Relaxed crystal structures

Co6Al5Ge (Cmmm), relaxed in r2SCAN:
{"group": "Cmmm", "cell": {"a": 3.999, "b": 12, "c": 5.723}, "sites": [["Co", "4k", 0, 0, 0.2547], ["Co", "8n", 0, 0.3354, 0.2516], ["Al", "2b", 0.5, 0, 0], ["Al", "4i", 0, 0.1671, 0], ["Al", "4j", 0, 0.1699, 0.5], ["Ge", "2c", 0.5, 0, 0.5]]}

MgHf3Co4Sb4 (P-43m), relaxed in r2SCAN:
{"group": "P-43m", "cell": {"a": 6.044}, "sites": [["Mg", "1a", 0, 0, 0], ["Hf", "3c", 0, 0.5, 0.5], ["Sb", "1b", 0.5, 0.5, 0.5], ["Sb", "3d", 0.5, 0, 0], ["Co", "4e", 0.2547, 0.2547, 0.2547]]}

Hf3Co3SnSb2 (Imm2), relaxed in r2SCAN:
{"group": "Imm2", "cell": {"a": 4.266, "b": 12.856, "c": 6.052}, "sites": [["Sn", "2a", 0, 0, 0], ["Sb", "4d", 0, 0.3328, 0.0009], ["Hf", "2a", 0, 0, 0.4968], ["Hf", "4d", 0, 0.3343, 0.5012], ["Co", "2b", 0, 0.5, 0.2442], ["Co", "4d", 0, 0.1681, 0.2525]]}

CsCo4Te4 (C2/m), relaxed in r2SCAN:
{"group": "C2/m", "cell": {"a": 29.589, "b": 5.749, "c": 5.681, "beta": 90.42}, "sites": [["Cs", "4i", 0.25, 0, 0.2495], ["Co", "8j", 0.1068, 0.2393, 0.9793], ["Co", "8j", 0.1072, 0.241, 0.5185], ["Te", "4i", 0.0545, 0, 0.2506], ["Te", "4i", 0.1677, 0, 0.7453], ["Te", "4i", 0.3414, 0, 0.7517], ["Te", "4i", 0.4493, 0, 0.2571]]}

Hf2Co2SnSb (P-4m2), relaxed in r2SCAN:
{"group": "P-4m2", "cell": {"a": 4.283, "c": 6.065}, "sites": [["Sn", "1a", 0, 0, 0], ["Sb", "1c", 0.5, 0.5, 0.5], ["Hf", "1d", 0, 0, 0.5], ["Hf", "1b", 0.5, 0.5, 0], ["Co", "2g", 0, 0.5, 0.2543]]}

Hf2Co2SnSb (I-42d), relaxed in r2SCAN:
{"group": "I-42d", "cell": {"a": 6.06, "c": 12.12}, "sites": [["Sn", "4a", 0, 0, 0], ["Sb", "4b", 0, 0, 0.5], ["Hf", "8c", 0, 0, 0.2493], ["Co", "8d", 0.2542, 0.25, 0.125]]}

Hf2Co2SnSb (P321), relaxed in r2SCAN:
{"group": "P321", "cell": {"a": 6.939, "c": 7.441}, "sites": [["Hf", "6g", 0.0102, 0.3986, 0.2455], ["Co", "2c", 0, 0, 0.2596], ["Co", "2d", "1/3", "2/3", 0.5314], ["Co", "2d", "1/3", "2/3", 0.966], ["Sn", "3e", 0.7359, 0, 0], ["Sb", "3f", 0.7259, 0, 0.5]]}
